Relaxed structures from a DFT study of the step MoO2Cl2 → MoOCl2* + O* on bare Ru(0001)

They can include metastable forms, forms that only their symmetry keeps from distorting, and reference structures, such as a clean host or a free molecule. Many lattices were held, and may come from another functional. Learned potentials proposed many of the starting structures, and made any amorphous part.

A slab (2 Cl, 1 Mo, 2 O and 64 Ru atoms), relaxed in r2SCAN+rVV10 with the first 32 atoms held:
69
Lattice="10.788 0 0 -5.394 9.3427 0 0 0 20" pbc="T T F"
Ru 0 1.557 4.75
Ru 2.697 1.557 4.75
Ru 5.394 1.557 4.75
Ru 8.091 1.557 4.75
Ru -1.348 3.893 4.75
Ru 1.348 3.893 4.75
Ru 4.045 3.893 4.75
Ru 6.743 3.893 4.75
Ru -2.697 6.228 4.75
Ru 0 6.228 4.75
Ru 2.697 6.228 4.75
Ru 5.394 6.228 4.75
Ru -4.045 8.564 4.75
Ru -1.348 8.564 4.75
Ru 1.348 8.564 4.75
Ru 4.045 8.564 4.75
Ru 1.348 0.779 6.876
Ru 4.045 0.779 6.876
Ru 6.743 0.779 6.876
Ru 9.44 0.779 6.876
Ru 0 3.114 6.876
Ru 2.697 3.114 6.876
Ru 5.394 3.114 6.876
Ru 8.091 3.114 6.876
Ru -1.348 5.45 6.876
Ru 1.348 5.45 6.876
Ru 4.045 5.45 6.876
Ru 6.743 5.45 6.876
Ru -2.697 7.786 6.876
Ru 0 7.786 6.876
Ru 2.697 7.786 6.876
Ru 5.394 7.786 6.876
Ru 5.407 1.548 8.997
Ru 8.092 1.543 9.005
Ru 0.009 1.57 9.012
Ru 2.706 1.562 9.024
Ru -1.338 3.882 9.03
Ru 1.353 3.889 8.962
Ru 4.051 3.881 9.029
Ru 6.752 3.888 8.994
Ru -2.702 6.231 8.992
Ru 0.017 6.226 9.019
Ru 2.696 6.224 8.978
Ru 5.407 6.231 8.994
Ru -4.037 8.548 9.009
Ru -1.339 8.558 9.005
Ru 1.361 8.563 8.994
Ru 4.048 8.564 8.989
Ru 1.356 0.716 11.042
Ru 4.005 0.805 11.044
Ru 5.352 3.121 11.044
Ru 6.738 5.448 11.045
Ru -1.404 5.465 11.032
Ru 4.099 5.491 11.039
Ru -2.708 7.788 11.042
Ru 5.397 7.787 11.05
Ru 9.492 0.808 11.053
Ru -0.078 3.064 11.116
Ru 2.789 3.064 11.117
Ru 8.147 3.129 11.052
Ru 1.357 5.496 11.099
Ru -0.048 7.73 11.09
Ru 2.741 7.745 11.119
Ru 6.762 0.865 11.169
O 1.358 3.866 12.235
O 0.202 7.576 13.178
Mo 1.743 8.417 13.154
Cl 6.874 1.418 13.53
Cl 3.183 8.032 14.877

A slab (2 Cl, 1 Mo, 2 O and 64 Ru atoms), relaxed in rev-vdW-DF2 with the first 32 atoms held:
69
Lattice="10.788 0 0 -5.394 9.3427 0 0 0 20" pbc="T T F"
Ru 0 1.557 4.75
Ru 2.697 1.557 4.75
Ru 5.394 1.557 4.75
Ru 8.091 1.557 4.75
Ru -1.348 3.893 4.75
Ru 1.348 3.893 4.75
Ru 4.045 3.893 4.75
Ru 6.743 3.893 4.75
Ru -2.697 6.228 4.75
Ru 0 6.228 4.75
Ru 2.697 6.228 4.75
Ru 5.394 6.228 4.75
Ru -4.045 8.564 4.75
Ru -1.348 8.564 4.75
Ru 1.348 8.564 4.75
Ru 4.045 8.564 4.75
Ru 1.348 0.779 6.876
Ru 4.045 0.779 6.876
Ru 6.743 0.779 6.876
Ru 9.44 0.779 6.876
Ru 0 3.114 6.876
Ru 2.697 3.114 6.876
Ru 5.394 3.114 6.876
Ru 8.091 3.114 6.876
Ru -1.348 5.45 6.876
Ru 1.348 5.45 6.876
Ru 4.045 5.45 6.876
Ru 6.743 5.45 6.876
Ru -2.697 7.786 6.876
Ru 0 7.786 6.876
Ru 2.697 7.786 6.876
Ru 5.394 7.786 6.876
Ru 5.405 1.548 9.003
Ru 8.092 1.544 9.011
Ru 0.006 1.57 9.017
Ru 2.707 1.562 9.029
Ru -1.339 3.883 9.034
Ru 1.352 3.891 8.97
Ru 4.05 3.882 9.032
Ru 6.751 3.89 8.999
Ru -2.701 6.231 8.997
Ru 0.015 6.227 9.025
Ru 2.694 6.224 8.985
Ru 5.404 6.231 8.999
Ru -4.039 8.55 9.013
Ru -1.34 8.56 9.012
Ru 1.36 8.565 9.002
Ru 4.047 8.566 8.995
Ru -1.403 5.464 11.049
Ru 1.355 0.719 11.058
Ru 4.005 0.804 11.062
Ru 9.488 0.803 11.069
Ru -0.074 3.069 11.13
Ru 2.783 3.069 11.129
Ru 5.354 3.125 11.058
Ru 8.143 3.132 11.067
Ru 6.737 5.446 11.061
Ru 1.356 5.493 11.114
Ru 4.097 5.49 11.054
Ru -0.048 7.736 11.107
Ru 2.741 7.748 11.128
Ru -2.707 7.789 11.057
Ru 5.395 7.788 11.064
Ru 6.758 0.862 11.178
O 1.358 3.866 12.271
O 0.181 7.592 13.2
Mo 1.74 8.424 13.181
Cl 6.894 1.433 13.533
Cl 3.197 8.028 14.89

A slab (2 Cl, 1 Mo, 2 O and 64 Ru atoms), relaxed in PBEsol with the first 32 atoms held:
69
Lattice="10.788 0 0 -5.394 9.3427 0 0 0 20" pbc="T T F"
Ru 0 1.557 4.75
Ru 2.697 1.557 4.75
Ru 5.394 1.557 4.75
Ru 8.091 1.557 4.75
Ru -1.348 3.893 4.75
Ru 1.348 3.893 4.75
Ru 4.045 3.893 4.75
Ru 6.743 3.893 4.75
Ru -2.697 6.228 4.75
Ru 0 6.228 4.75
Ru 2.697 6.228 4.75
Ru 5.394 6.228 4.75
Ru -4.045 8.564 4.75
Ru -1.348 8.564 4.75
Ru 1.348 8.564 4.75
Ru 4.045 8.564 4.75
Ru 1.348 0.779 6.876
Ru 4.045 0.779 6.876
Ru 6.743 0.779 6.876
Ru 9.44 0.779 6.876
Ru 0 3.114 6.876
Ru 2.697 3.114 6.876
Ru 5.394 3.114 6.876
Ru 8.091 3.114 6.876
Ru -1.348 5.45 6.876
Ru 1.348 5.45 6.876
Ru 4.045 5.45 6.876
Ru 6.743 5.45 6.876
Ru -2.697 7.786 6.876
Ru 0 7.786 6.876
Ru 2.697 7.786 6.876
Ru 5.394 7.786 6.876
Ru 1.353 3.89 8.947
Ru 5.406 1.548 8.98
Ru 8.092 1.545 8.987
Ru 0.007 1.569 8.991
Ru 2.708 1.561 9
Ru -1.339 3.883 9.006
Ru 4.051 3.882 9.004
Ru 6.751 3.888 8.976
Ru -2.702 6.232 8.973
Ru 0.016 6.227 9.001
Ru 2.694 6.224 8.963
Ru 5.405 6.231 8.973
Ru -4.038 8.549 8.987
Ru -1.339 8.558 8.988
Ru 1.361 8.563 8.978
Ru 4.047 8.566 8.972
Ru 1.355 0.717 11.004
Ru 4.001 0.807 11.011
Ru 9.492 0.807 11.019
Ru 5.351 3.125 11.009
Ru 8.146 3.132 11.018
Ru 6.737 5.447 11.009
Ru -1.407 5.465 10.998
Ru 4.1 5.489 11.003
Ru -2.71 7.789 11.006
Ru 5.396 7.787 11.012
Ru 6.76 0.869 11.124
Ru -0.073 3.069 11.076
Ru 2.783 3.068 11.073
Ru 1.357 5.492 11.066
Ru -0.049 7.732 11.06
Ru 2.746 7.745 11.078
O 1.359 3.863 12.191
O 0.163 7.613 13.12
Mo 1.725 8.426 13.107
Cl 6.921 1.417 13.442
Cl 3.106 8.031 14.857
